Relaxed surfaces of Ba2KB12Se2Li (C2221)

Miller indices refer to the conventional cell with roughly a = 27.5 Å, b = 6.1 Å, c = 6.1 Å. A slab's termination, or an adsorbate's site, needn't be the most stable one. Unless it was free, the lattice is the bulk crystal's, which may come from another functional.

A (100) slab (24 B, 4 Ba, 2 K, 2 Li and 4 Se atoms), relaxed in r2SCAN:
36
Lattice="6.0763 0 0 0 6.0766 0 0 0 29.5347" pbc="T T F"
Li 4.84 4.855 8.298
Se 6.033 3.042 9.376
Se 3.026 6.046 9.375
Ba 2.978 2.991 10.499
K 0.037 0.052 10.619
B 6.039 3.062 11.448
B 3.045 6.053 11.448
B 2.126 0.891 12.632
B 3.925 0.892 12.646
B 0.876 2.141 12.632
B 5.163 2.14 12.645
B 2.125 5.178 12.65
B 0.877 3.94 12.65
B 5.162 3.941 12.657
B 3.925 5.177 12.657
B 3.023 0.005 13.889
B 6.06 3.033 13.888
Ba 6.06 0.002 14.762
Ba 3.022 3.036 14.773
B 3.022 0.005 15.646
B 6.061 3.034 15.646
B 2.124 0.899 16.889
B 3.914 0.897 16.903
B 0.887 2.146 16.888
B 5.164 2.147 16.903
B 0.887 3.938 16.877
B 5.163 3.937 16.885
B 2.124 5.174 16.877
B 3.915 5.175 16.884
B 0.007 3.062 18.087
B 3.001 6.053 18.087
K 3.075 2.986 18.916
Ba 6.016 0.047 19.036
Se 6.064 3.069 20.159
Se 2.995 6.073 20.159
Li 1.802 4.26 21.236

A (310) slab (72 B, 12 Ba, 6 K, 6 Li and 12 Se atoms), relaxed in r2SCAN:
108
Lattice="6.0763 0 0 0 16.484 0 0 0 29.861" pbc="T T F"
K 3.128 2.522 7.683
Se 5.976 13.393 8.065
B 6.03 3.057 8.221
B 5.29 4.435 8.298
B 0.797 4.545 8.377
Se 0.332 1.169 8.504
Ba 6.038 7.391 8.485
B 2.916 8.141 8.534
B 2.19 9.579 8.46
B 3.758 9.629 8.53
Ba 2.932 12.445 8.595
Li 4.962 15.561 8.836
B 2.19 5.069 9.071
B 3.938 5.133 9.082
B 3.07 6.64 9.175
B 0.822 10.265 9.223
B 5.146 10.236 9.256
B 6.008 11.768 9.3
B 3.063 4.559 10.481
B 3.943 6.067 10.625
Se 3.057 15.118 10.551
Li 1.637 0.704 10.705
B 2.166 6.053 10.651
B 6.054 9.734 10.697
B 0.861 11.272 10.712
B 5.142 11.261 10.728
Ba 0.069 3.741 11.145
Ba 3.014 9.016 11.325
K 0.003 14.15 11.295
Se 3.113 2.76 11.475
B 0.9 6.754 11.645
B 5.173 6.754 11.641
B 6.071 8.286 11.682
B 2.111 11.968 11.73
B 3.909 11.962 11.736
B 3.024 13.449 11.771
Se 6.056 0.43 13.065
B 6.06 6.273 13.056
B 0.888 7.759 13.137
B 5.166 7.766 13.127
B 3.009 11.464 13.191
B 2.115 13.003 13.194
B 3.917 12.992 13.199
K 3.024 5.506 13.562
Li 4.546 2.527 13.722
Ba 6.054 10.741 13.676
Ba 3.012 15.966 13.719
Se 6.024 4.588 14.233
B 2.124 8.458 14.178
B 3.919 8.468 14.171
B 3.016 10.006 14.209
B 0.876 13.715 14.207
B 5.16 13.707 14.21
B 6.057 15.21 14.265
Se 2.986 2.132 15.628
B 3.019 7.994 15.596
B 2.122 9.497 15.651
B 3.914 9.489 15.654
B 6.054 13.199 15.652
B 0.881 14.736 15.69
B 5.162 14.746 15.683
Li 1.508 4.193 16.14
Ba 6.05 7.239 16.142
Ba 3.016 12.463 16.185
K 6.062 1.214 16.299
B 0.879 10.212 16.662
B 5.153 10.202 16.667
B 6.048 11.74 16.67
B 2.128 15.438 16.734
B 3.926 15.445 16.724
B 3.022 0.447 16.805
Se 3.018 6.291 16.796
B 6.062 9.755 18.09
B 0.871 11.242 18.125
B 5.149 11.237 18.131
B 3.033 14.918 18.179
B 2.135 16.451 18.22
B 3.938 16.45 18.216
Se 0.075 3.96 18.386
Ba 6.052 14.188 18.536
K 3.042 9.054 18.566
Ba 3.107 2.979 18.716
B 2.104 11.943 19.133
B 3.899 11.932 19.149
B 0.905 0.653 19.236
B 5.204 0.667 19.21
Li 4.675 6.016 19.156
B 3.016 13.47 19.164
Se 0.019 8.086 19.31
B 0.025 2.161 19.38
B 2.97 11.436 20.561
B 3.86 12.939 20.638
B 2.108 12.968 20.605
B 0.032 0.08 20.686
B 0.9 1.587 20.779
B 5.228 1.651 20.79
Li 1.924 7.644 21.025
Ba 5.97 10.759 21.266
B 0.72 13.575 21.331
B 5.954 15.063 21.327
Se 3.37 5.551 21.357
B 5.228 13.626 21.401
Ba 3 15.814 21.376
B 3.835 2.175 21.484
B 2.252 2.285 21.564
B 2.992 3.663 21.64
Se 2.938 9.811 21.796
K 0.09 4.198 22.178

A (201) slab (96 B, 16 Ba, 8 K, 8 Li and 16 Se atoms), relaxed in r2SCAN with the first 54 atoms held:
144
Lattice="12.1533 0 0 3.0383 15.0187 0 0 0 27.0036" pbc="T T F"
Se 6.077 1.086 11.505
Se 12.153 1.086 11.505
B 6.077 9.168 11.759
B 12.153 9.168 11.759
B 5.182 7.663 12.078
B 6.971 7.671 12.082
B 11.259 7.663 12.078
B 13.048 7.671 12.082
Ba 3.038 9.975 12.116
Ba 9.115 9.975 12.116
B 5.176 12.276 12.156
B 6.978 12.268 12.152
B 11.252 12.276 12.156
B 13.055 12.268 12.152
B 6.077 10.775 12.47
B 12.153 10.775 12.47
Se 3.038 3.801 12.707
Se 9.115 3.801 12.707
K 6.077 4.88 13.184
K 12.153 4.88 13.184
B 2.137 7.162 13.215
B 3.939 7.154 13.212
B 8.213 7.162 13.215
B 10.016 7.154 13.212
Li 1.4 1.844 13.502
Li 7.476 1.844 13.502
B 3.038 5.7 13.547
B 9.115 5.7 13.547
B 6.077 13.006 13.457
B 12.153 13.006 13.457
B 5.175 11.544 13.788
B 11.252 11.544 13.788
B 6.978 11.552 13.792
B 13.054 11.552 13.792
K 3.038 13.826 13.819
K 9.115 13.826 13.819
Se 6.077 14.905 14.297
Se 12.153 14.905 14.297
B 3.038 7.931 14.534
B 9.115 7.931 14.534
B 2.137 6.43 14.848
B 8.214 6.43 14.848
B 3.94 6.439 14.852
B 10.016 6.439 14.852
Ba 6.077 8.731 14.888
Ba 12.153 8.731 14.888
B 3.933 11.036 14.921
B 8.22 11.044 14.926
B 10.01 11.036 14.921
B 14.297 11.044 14.926
B 3.038 9.538 15.245
B 9.115 9.538 15.245
Se 6.077 2.602 15.498
Se 12.153 2.602 15.498
K 6.226 0.896 7.559
K 12.201 1.126 7.912
B 2.937 0.364 8.224
B 9.084 0.364 8.322
Se 3.374 2.192 8.362
B 5.305 13.978 8.421
B 12.956 13.91 8.547
B 11.387 13.978 8.474
Se 9.21 2.293 8.619
B 6.851 13.844 8.585
Ba 12.127 11.066 9.125
Ba 6.066 11.039 9.157
B 2.954 10.352 9.265
B 9.079 10.361 9.263
B 8.264 13.521 9.338
B 10.013 13.459 9.342
B 14.355 13.508 9.333
B 3.947 13.464 9.356
B 2.212 8.942 9.489
B 8.294 8.953 9.518
B 9.902 8.954 9.542
B 3.801 8.892 9.568
B 3.091 11.967 9.665
B 9.134 11.983 9.658
Se 12.112 5.114 9.831
Se 6.046 5.06 9.867
Ba 2.953 6.139 10.219
Ba 9.114 6.218 10.167
B 5.177 8.389 10.425
B 6.948 8.378 10.406
B 11.258 8.405 10.425
B 13.014 8.387 10.412
Li 7.538 3.099 10.515
Li 4.592 3.107 10.64
Li 10.885 3.117 10.626
B 3.067 14.221 10.663
B 9.132 14.224 10.654
B 6.072 6.92 10.781
B 12.134 6.923 10.769
B 3.954 12.768 11.021
B 8.221 12.793 11.021
B 10.027 12.775 11.005
B 14.323 12.77 11.024
Ba 9.176 0.038 11.203
Ba 3.042 0.098 11.164
Ba 9.118 3.587 15.839
Ba 3.101 3.652 15.801
B 5.208 5.934 15.982
B 6.992 5.936 15.983
B 11.259 5.916 15.983
B 13.066 5.932 15.998
B 3.033 11.791 16.216
B 9.094 11.779 16.241
B 6.106 4.482 16.341
B 12.171 4.485 16.35
Li 4.817 0.574 16.383
Li 10.662 0.577 16.366
Li 1.454 0.596 16.486
B 2.143 10.323 16.586
B 3.901 10.326 16.596
B 8.216 10.295 16.571
B 9.984 10.324 16.594
Ba 6.063 12.506 16.822
Ba 12.083 12.546 16.797
Se 3.01 13.652 17.135
Se 9.072 13.585 17.178
B 6.128 6.731 17.341
B 12.174 6.732 17.342
B 6.845 9.783 17.435
B 5.25 9.748 17.514
B 11.332 9.767 17.487
B 12.935 9.778 17.462
B 6.987 5.238 17.647
B 5.24 5.194 17.671
B 11.301 5.191 17.666
B 13.049 5.251 17.663
B 5.987 8.342 17.744
B 12.123 8.358 17.736
Ba 9.108 7.667 17.849
Ba 3.009 7.642 17.88
Se 3.129 1.397 18.383
B 9.889 4.862 18.418
B 2.273 4.735 18.527
B 3.841 4.798 18.46
Se 9.452 1.494 18.646
B 8.343 4.725 18.585
B 3.007 3.326 18.68
B 9.013 3.321 18.782
K 6.121 2.572 19.105
K 12.302 2.789 19.44

A (111) slab (72 B, 12 Ba, 6 K, 6 Li and 12 Se atoms), relaxed in r2SCAN with the first 38 atoms held:
108
Lattice="8.5934 0 0 -2.1485 13.9017 0 0 0 28.5328" pbc="T T F"
Ba 0 6.777 12.143
Ba 4.297 6.793 12.145
B 2.144 4.555 12.684
B 6.45 4.562 12.685
Ba 0 10.98 12.8
K 4.297 10.953 12.796
Li 6.361 13.583 13.122
B 2.153 8.745 13.34
B 6.441 8.752 13.341
Li 2.233 13.557 13.289
Se 2.148 1.119 13.432
Se 6.445 1.151 13.437
B 2.148 3.17 13.753
B 6.445 3.183 13.755
B 3.418 4.35 13.942
B 0.879 4.351 13.933
B 5.176 4.356 13.943
B 7.715 4.357 13.934
B 2.148 5.58 14.13
B 6.445 5.589 14.131
B 2.148 7.317 14.401
B 6.445 7.325 14.403
B -0.878 8.546 14.599
B 0.878 8.54 14.598
B 3.419 8.541 14.588
B 5.175 8.547 14.589
B 2.148 9.722 14.778
B 6.445 9.735 14.78
Se 2.148 11.755 15.096
Se 6.445 11.787 15.101
B 2.153 4.163 15.194
B 6.44 4.169 15.195
Ba 0 1.925 15.733
K 4.297 1.953 15.737
B 2.144 8.353 15.849
B 6.45 8.359 15.85
Ba 0 6.129 16.39
Ba 4.297 6.113 16.388
Ba 0.002 7.56 7.975
Ba 4.303 11.066 8.342
K -0.011 11.494 8.535
B 2.148 5.182 8.73
B 6.446 5.177 8.732
Li 4.299 0.538 9.02
Se 2.162 1.773 9.078
Se 6.436 1.768 9.089
B 6.482 9.348 9.11
B 2.112 9.356 9.109
Li 0.003 0.599 9.263
B 2.148 3.728 9.49
B 6.446 3.724 9.493
B 0.84 4.942 9.735
B 7.754 4.94 9.735
B 3.453 4.979 9.713
B 5.14 4.977 9.713
B 2.155 6.285 9.947
B 6.439 6.281 9.946
B 2.14 7.974 10.206
B 6.454 7.968 10.207
B 3.415 9.159 10.348
B 5.179 9.154 10.348
B -0.876 9.189 10.392
B 0.876 9.193 10.392
B 2.157 10.367 10.522
B 6.436 10.356 10.524
Se 2.22 12.429 10.69
Se 6.369 12.403 10.709
B 2.145 4.782 10.899
B 6.449 4.781 10.899
K 0.004 2.604 11.504
Ba 4.293 2.563 11.486
B 2.157 9.025 11.628
B 6.437 9.019 11.629
B 2.158 3.891 16.912
B 6.436 3.882 16.909
K -0.005 10.388 17.082
Ba 4.301 10.433 17.115
Li 2.063 12.938 17.538
B 2.143 8.12 17.615
B 6.45 8.114 17.616
Li 6.554 12.896 17.663
Se 2.174 0.505 17.904
Se 6.422 0.47 17.891
B 2.151 2.542 18.01
B 6.442 2.525 18.002
B 0.875 3.706 18.142
B 7.718 3.698 18.14
B 3.416 3.731 18.187
B 5.178 3.723 18.184
B 2.147 4.938 18.33
B 6.447 4.926 18.327
B 2.153 6.627 18.567
B 6.439 6.615 18.563
B -0.834 7.935 18.764
B 0.832 7.939 18.763
B 3.461 7.918 18.778
B 5.131 7.912 18.778
B 2.126 9.241 18.977
B 6.463 9.223 18.988
Se 2.139 11.163 19.35
B 6.482 3.547 19.415
B 2.112 3.562 19.419
Se 6.441 11.133 19.401
B 2.154 7.793 19.73
B 6.438 7.771 19.731
K -0.007 1.344 20.143
Ba 4.298 1.753 20.191
Ba -0.002 5.359 20.526

A (111) slab (72 B, 12 Ba, 6 K, 6 Li and 12 Se atoms), relaxed in r2SCAN with the first 36 atoms held:
108
Lattice="8.5934 0 0 -2.1485 13.9017 0 0 0 27.9971" pbc="T T F"
Ba 0 6.777 12.145
Ba 4.297 6.793 12.148
B 2.144 4.555 12.687
B 6.45 4.562 12.687
Ba 0 10.98 12.803
K 4.297 10.953 12.798
Li 6.361 13.583 13.124
B 2.153 8.745 13.342
B 6.441 8.752 13.343
Li 2.233 13.557 13.291
Se 2.148 1.119 13.435
Se 6.445 1.151 13.44
B 2.148 3.17 13.755
B 6.445 3.183 13.757
B 3.418 4.35 13.944
B 0.879 4.351 13.935
B 5.176 4.356 13.945
B 7.715 4.357 13.936
B 2.148 5.58 14.132
B 6.445 5.589 14.134
B 2.148 7.317 14.404
B 6.445 7.325 14.405
B -0.878 8.546 14.601
B 0.878 8.54 14.6
B 3.419 8.541 14.591
B 5.175 8.547 14.592
B 2.148 9.722 14.78
B 6.445 9.735 14.782
Se 2.148 11.755 15.098
Se 6.445 11.787 15.103
B 2.153 4.163 15.196
B 6.44 4.169 15.197
Ba 0 1.925 15.735
K 4.297 1.953 15.739
B 2.144 8.353 15.851
B 6.45 8.359 15.852
Ba 0 7.344 7.94
Ba 4.297 7.309 7.938
Ba 4.303 11.407 8.545
K -0.008 11.461 8.461
B 2.145 5.292 8.556
B 6.448 5.278 8.553
Li 4.271 0.696 8.921
Se 2.15 1.866 9.047
Se 6.44 1.835 9.052
B 2.169 9.369 9.083
B 6.425 9.36 9.083
Li 0.021 0.707 9.229
B 6.454 3.841 9.437
B 2.139 3.853 9.437
B 0.867 5.027 9.716
B 3.427 5.026 9.71
B 5.166 5.019 9.708
B 7.727 5.02 9.714
B 2.153 6.281 9.967
B 6.44 6.27 9.962
B 2.153 7.985 10.203
B 6.441 7.976 10.202
B -0.881 9.192 10.327
B 0.881 9.198 10.327
B 3.42 9.197 10.369
B 5.173 9.19 10.369
B 2.146 10.386 10.504
B 6.447 10.372 10.506
Se 6.436 12.431 10.714
Se 2.155 12.458 10.692
B 2.144 4.82 10.935
B 6.45 4.812 10.934
Ba 4.292 2.61 11.448
K 0.003 2.662 11.473
B 2.15 9.04 11.618
B 6.444 9.032 11.618
Ba 0 6.136 16.396
Ba 4.296 6.126 16.39
B 2.149 3.87 16.931
B 6.445 3.859 16.926
K -0.011 10.35 17.068
Ba 4.305 10.396 17.104
Li 2.056 12.893 17.499
B 2.151 8.117 17.601
B 6.441 8.108 17.603
Li 6.542 12.877 17.694
Se 6.426 0.444 17.921
Se 2.167 0.477 17.935
B 2.146 2.494 17.972
B 6.447 2.476 17.962
B 3.437 3.717 18.135
B 5.157 3.709 18.131
B 0.863 3.712 18.17
B 7.73 3.703 18.168
B 6.448 4.939 18.341
B 2.145 4.954 18.345
B 2.148 6.631 18.57
B 6.443 6.615 18.563
B -0.833 7.914 18.766
B 0.831 7.922 18.764
B 3.461 7.919 18.779
B 5.131 7.911 18.78
B 2.121 9.225 18.971
B 6.467 9.202 18.987
B 6.439 3.547 19.298
B 2.154 3.566 19.304
Se 2.127 11.151 19.35
Se 6.451 11.108 19.42
B 6.451 7.748 19.729
B 2.141 7.777 19.728
Ba 4.3 1.698 20.118
K -0.003 1.571 20.202

A (310) slab (72 B, 12 Ba, 6 K, 6 Li and 12 Se atoms), relaxed in r2SCAN:
108
Lattice="6.0763 0 0 0 16.484 0 0 0 29.8467" pbc="T T F"
Se 2.975 8.29 8.043
Ba 0.059 13.833 8.16
B 6.053 3.089 8.315
B 3.058 14.402 8.287
B 2.229 15.752 8.427
B 3.89 15.755 8.428
Ba 3.038 2.148 8.465
B 5.114 4.315 8.545
K 5.998 7.373 8.463
Li 1.7 10.353 8.508
Se 3.195 12.389 8.528
B 0.922 4.311 8.554
B 0.925 0.091 9.117
B 5.183 0.084 9.117
B 0.008 1.588 9.192
B 3.922 5.226 9.246
B 2.991 6.686 9.249
B 2.111 5.207 9.26
Se 6.067 10.077 10.521
B 0.012 16.056 10.51
B 0.916 1.052 10.622
B 5.175 1.054 10.619
B 3.027 4.68 10.708
B 2.132 6.225 10.727
B 3.909 6.232 10.718
Li 4.533 12.217 10.905
Ba 3.034 9.163 11.201
K 3.08 15.217 11.181
Ba 6.067 3.966 11.33
Se 0.029 14.244 11.453
B 2.147 1.719 11.648
B 3.931 1.724 11.643
B 3.037 3.251 11.702
B 0.883 6.919 11.721
B 5.166 6.918 11.72
B 6.068 8.409 11.747
B 3.036 1.236 13.068
B 2.14 2.733 13.148
Se 3.041 11.849 13.081
B 3.93 2.726 13.154
B 6.062 6.423 13.177
B 0.882 7.958 13.19
B 5.172 7.965 13.185
Li 1.473 13.812 13.498
Ba 6.072 0.437 13.562
Ba 3.028 5.689 13.696
K 6.063 10.91 13.714
B 0.896 3.438 14.179
B 5.167 3.429 14.185
B 6.066 4.974 14.205
B 2.126 8.664 14.203
B 3.932 8.671 14.198
Se 3.016 16.004 14.237
B 3.031 10.159 14.25
B 6.069 2.965 15.596
B 0.894 4.453 15.649
B 5.164 4.46 15.644
B 3.028 8.15 15.642
Se 6.054 13.604 15.609
B 2.129 9.695 15.662
B 3.934 9.686 15.668
K 3.025 2.213 16.133
Ba 6.066 7.435 16.151
Ba 3.034 12.687 16.285
Li 4.511 15.796 16.349
B 2.134 5.158 16.662
B 3.92 5.166 16.657
B 3.024 6.701 16.669
B 0.891 10.398 16.693
B 5.178 10.391 16.699
Se 0.003 1.274 16.766
B 6.074 11.888 16.778
B 3.03 4.715 18.1
B 2.127 6.206 18.127
B 3.921 6.205 18.126
B 6.075 9.873 18.144
B 0.893 11.4 18.204
B 5.185 11.405 18.199
Se 3.067 15.364 18.394
Ba 3.029 9.158 18.517
Ba 6.072 3.961 18.646
K 0.042 14.391 18.666
Li 1.495 0.907 18.942
B 0.871 6.892 19.129
B 5.17 6.899 19.12
B 6.065 8.443 19.139
B 2.137 12.07 19.228
B 3.954 12.072 19.225
Se 3.029 3.047 19.326
B 3.05 13.552 19.337
B 6.03 6.438 20.597
B 0.884 7.898 20.601
B 5.149 7.917 20.587
B 3.046 11.535 20.655
B 2.145 13.04 20.73
B 3.963 13.033 20.729
Se 0.157 0.735 21.319
Li 4.738 2.771 21.338
B 2.076 8.809 21.302
B 3.96 8.813 21.293
K 2.96 5.751 21.383
Ba 0 10.976 21.382
B 0.852 13.852 21.418
B 5.267 13.856 21.42
B 3.015 10.035 21.532
B 0.02 15.206 21.56
Ba 3.098 15.775 21.687
Se 6.013 4.834 21.803

A (011) slab (120 B, 20 Ba, 10 K, 10 Li and 20 Se atoms), relaxed in r2SCAN:
180
Lattice="8.5934 0 0 0 27.4693 0 0 0 26.9337" pbc="T T F"
B 6.438 18.414 8.292
B 2.152 18.45 8.289
B 2.143 22.693 8.268
B 6.449 22.669 8.267
K 2.143 11.139 9
K 6.452 2.838 9.117
Ba 6.455 11.082 9.136
Se 2.158 15.163 9.113
Se 2.155 26.031 9.099
Se 6.443 25.995 9.081
Ba 2.143 2.899 9.2
Ba 6.445 6.918 9.21
Ba 2.148 7.003 9.206
Se 6.415 15.119 9.18
B 2.174 17.123 9.233
B 3.457 22.74 9.241
B 5.135 22.731 9.24
B 2.138 24.02 9.216
B 6.454 23.998 9.208
Li 4.324 27.178 9.195
B 6.412 17.096 9.252
B 0.836 18.439 9.253
B 3.46 18.441 9.266
B 5.129 18.43 9.269
B 7.754 18.428 9.254
B 2.146 19.736 9.29
B 6.443 19.712 9.283
B 2.145 21.421 9.263
B 6.446 21.4 9.264
B 7.756 22.741 9.253
B 0.835 22.751 9.253
Li 8.572 27.1 9.458
B 0.025 4.821 10.038
B 4.272 4.813 10.036
B 4.323 9.007 10.03
B 8.568 9.019 10.031
B 2.145 18.401 10.444
B 6.444 18.385 10.447
B 6.445 22.747 10.434
B 2.148 22.765 10.436
Se 4.284 1.532 11.208
Se 0.012 1.556 11.223
Se 4.298 12.249 11.165
Se 8.59 12.282 11.176
Li 2.27 13.814 11.156
B 0.001 3.627 11.301
B 4.296 3.614 11.296
B 1.271 4.819 11.348
B 3.026 4.813 11.346
B 5.564 4.81 11.292
B 7.326 4.816 11.293
B 0 6.048 11.332
B 4.297 6.04 11.33
B 4.298 7.791 11.332
B 8.592 7.8 11.331
B 1.266 9.04 11.285
B 3.031 9.033 11.285
B 5.568 9.032 11.335
B 7.323 9.039 11.336
B 4.298 10.21 11.29
B 8.592 10.226 11.294
Li 6.319 13.822 11.328
Ba 0.007 16.217 11.258
K 4.285 16.291 11.298
Ba 4.296 20.524 11.341
Ba 8.592 20.539 11.339
Ba 4.302 24.826 11.321
K 8.589 24.775 11.336
B 2.152 18.407 12.213
B 6.44 18.416 12.214
B 2.143 22.703 12.211
B 6.45 22.71 12.211
B 4.306 4.78 12.59
B 8.584 4.787 12.593
B 4.289 9.045 12.588
B 0.008 9.052 12.589
Li 0.08 27.456 13.352
K 2.148 2.692 13.467
Ba 6.445 2.682 13.467
Ba 2.148 6.944 13.467
Ba 6.445 6.946 13.467
Ba 2.148 11.219 13.467
K 6.445 11.204 13.467
Se 2.148 15.131 13.467
Se 6.445 15.174 13.467
B 2.148 17.209 13.467
B 6.445 17.223 13.467
B 0.875 18.419 13.469
B 3.422 18.419 13.464
B 5.172 18.427 13.465
B 7.718 18.427 13.469
B 2.148 19.668 13.467
B 6.445 19.68 13.467
B 2.148 21.448 13.467
B 6.445 21.459 13.467
B 0.876 22.709 13.463
B 3.421 22.709 13.47
B 5.172 22.716 13.471
B 7.718 22.716 13.463
B 2.148 23.903 13.467
B 6.445 23.917 13.467
Se 2.148 25.97 13.467
Se 6.445 26.008 13.467
Li 4.216 27.456 13.582
B 4.306 4.787 14.34
B 8.584 4.78 14.344
B 0.008 9.045 14.345
B 4.288 9.052 14.345
B 2.144 18.407 14.721
B 6.45 18.416 14.72
B 2.153 22.703 14.723
B 6.44 22.71 14.723
B 0.001 3.614 15.637
B 4.295 3.627 15.633
B 1.271 4.813 15.587
B 3.025 4.819 15.586
B 5.564 4.816 15.641
B 7.326 4.81 15.642
B 0 6.04 15.603
B 4.296 6.048 15.601
B 4.298 7.8 15.603
B 8.592 7.791 15.602
B 1.265 9.033 15.649
B 3.03 9.04 15.648
B 5.567 9.039 15.598
B 7.321 9.032 15.598
B 4.298 10.226 15.64
B 8.592 10.21 15.644
Li 6.571 13.822 15.606
K 0.011 16.291 15.635
Ba 0 20.524 15.592
Ba 4.298 20.539 15.595
K 4.301 24.775 15.598
Ba 8.588 24.826 15.612
Se 0.013 1.532 15.726
Se 4.284 1.556 15.71
Ba 4.29 16.217 15.676
Se 8.591 12.249 15.769
Se 4.3 12.282 15.758
Li 2.026 13.814 15.777
B 2.151 18.401 16.49
B 6.445 18.385 16.487
B 6.445 22.747 16.5
B 2.149 22.765 16.498
B 0.025 4.813 16.897
B 4.271 4.821 16.896
B 4.321 9.019 16.902
B 8.567 9.007 16.904
Li 4.318 27.1 17.476
B 2.151 19.736 17.643
Ba 2.154 2.899 17.734
Ba 6.445 6.918 17.723
Ba 2.148 7.003 17.727
B 2.123 17.123 17.701
B 6.478 17.096 17.682
B 0.837 18.441 17.668
B 3.46 18.439 17.681
B 5.135 18.428 17.68
B 7.761 18.43 17.665
B 6.447 19.712 17.651
B 2.151 21.421 17.671
B 6.444 21.4 17.67
B 0.839 22.74 17.693
B 5.133 22.741 17.681
B 7.755 22.731 17.694
B 3.461 22.751 17.68
B 2.158 24.02 17.718
B 6.436 23.998 17.726
Li 8.566 27.178 17.739
K 6.438 2.838 17.816
Ba 6.435 11.082 17.798
Se 6.475 15.119 17.754
Se 2.139 15.163 17.821
Se 2.142 26.031 17.835
K 2.154 11.139 17.934
Se 6.447 25.995 17.852
B 6.452 18.414 18.641
B 2.145 18.45 18.645
B 2.154 22.693 18.666
B 6.441 22.669 18.667

A (312) slab (96 B, 16 Ba, 8 K, 8 Li and 16 Se atoms), relaxed in r2SCAN with the first 56 atoms held:
144
Lattice="13.5876 0 0 5.4348 14.3267 0 0 0 26.0258" pbc="T T F"
Li 8.725 0.208 11.109
Ba 14.946 7.349 11.06
K 5.435 11.788 11.16
Se 4.076 1.794 11.291
B 6.949 5.216 11.269
B 8.152 6.519 11.306
B 11.026 9.662 11.367
B 12.229 10.916 11.419
B 3.67 5.272 11.514
B 7.746 9.731 11.608
B 12.635 5.361 11.812
B 16.711 9.819 11.906
B 8.152 4.184 11.999
B 9.356 5.447 12.048
B 12.229 8.581 12.111
B 13.432 9.893 12.145
Se 16.305 13.305 12.127
Li 13.015 0.565 12.309
K 1.359 3.312 12.258
Ba 5.435 7.751 12.358
Ba 9.511 12.201 12.454
Se 8.152 2.212 12.584
B 11.022 5.599 12.582
B 12.229 6.897 12.611
B 15.099 10.057 12.676
B 16.305 11.315 12.717
B 7.755 5.666 12.817
B 11.832 10.112 12.916
B 3.114 5.753 13.11
B 7.191 10.199 13.207
B 12.229 4.558 13.305
B 13.435 5.825 13.344
B 16.305 8.976 13.411
B 3.923 10.283 13.438
Se 6.793 13.661 13.438
Ba 5.435 3.672 13.568
Li 3.29 0.982 13.714
Ba 9.511 8.122 13.665
K 13.587 12.561 13.765
Se 12.229 2.568 13.896
B 15.101 5.989 13.874
B 16.305 7.292 13.911
B 5.59 10.435 13.972
B 6.793 11.689 14.024
B 11.823 6.045 14.119
B 15.899 10.504 14.213
B 7.199 6.134 14.417
B 11.276 10.592 14.511
B 2.717 4.957 14.604
B 3.921 6.22 14.653
B 6.793 9.354 14.716
Se 10.87 14.079 14.732
B 7.997 10.666 14.751
Li 7.58 1.338 14.914
K 9.511 4.085 14.863
Ba 13.587 8.524 14.963
B 13.932 4.279 8.075
Se 17.622 12.101 8.124
Ba 2.715 2.59 8.157
B 4.357 8.735 8.302
K 10.806 10.736 8.319
Se 9.456 1.156 8.455
B 9.484 3.033 8.479
B 10.728 4.348 8.522
Ba 6.794 6.59 8.47
B 13.614 7.454 8.505
B 14.748 8.701 8.514
B 12.365 4.405 8.646
Li 5.98 13.466 8.6
B 13.603 5.802 8.658
B 16.39 8.874 8.736
B 4.115 10.266 8.796
B 9.262 4.504 9.03
B 13.287 8.901 9.126
B 4.48 4.587 9.236
B 13.586 3.351 9.444
B 8.524 9 9.36
Se 8.208 12.479 9.401
B 14.818 4.696 9.494
K 6.753 2.615 9.59
B 4.061 7.741 9.563
B 5.33 9.148 9.586
Ba 10.874 7.049 9.686
Ba 14.958 11.423 9.675
Se 13.749 1.4 9.907
B 2.874 4.835 9.99
B 4.081 6.109 10.022
Li 10.09 14.014 9.965
B 6.952 9.286 10.086
B 8.165 10.52 10.064
B 13.219 4.84 10.213
B 3.704 9.343 10.249
B 8.538 4.996 10.522
B 12.603 9.452 10.597
B 4.079 3.787 10.724
Se 12.218 12.864 10.68
B 5.283 5.05 10.759
B 8.147 8.192 10.85
B 9.361 9.508 10.845
Ba 10.939 2.78 11.035
Ba 17.476 13.102 15.024
Li 0.692 1.384 15.149
B 5.588 6.365 15.167
B 6.809 7.684 15.168
Se 2.714 2.977 15.261
B 9.654 10.83 15.256
B 10.851 12.087 15.296
B 15.933 6.41 15.43
B 6.407 10.876 15.51
B 11.252 6.522 15.774
B 15.277 11.014 15.831
B 6.819 5.295 15.917
B 8.011 6.586 15.922
B 10.856 9.761 15.99
B 12.047 11.048 16.041
Se 9.348 0.143 16.292
Ba 13.594 4.451 16.349
B 9.625 6.724 16.435
Ba 4.093 8.855 16.361
Se 6.796 3.351 16.47
B 10.89 8.131 16.455
B 13.68 11.172 16.54
B 6.444 6.812 16.626
B 14.902 12.498 16.626
K 8.148 13.292 16.587
B 10.441 11.269 16.787
B 15.255 6.945 16.912
B 5.681 11.446 16.955
B 10.87 5.607 17.231
B 12.15 7.019 17.277
B 14.894 10.03 17.36
B 16.155 11.449 17.4
Se 13.54 0.503 17.522
Li 11.156 1.486 17.467
B 13.789 7.148 17.496
B 14.938 8.393 17.504
Ba 8.158 9.308 17.544
B 17.791 11.599 17.542
K 4.213 4.881 17.592
B 5.314 12.865 17.567
B 10.594 7.134 17.717
Ba 12.157 13.383 17.826
Se 10.939 3.837 18.029
B 14.593 11.525 17.955
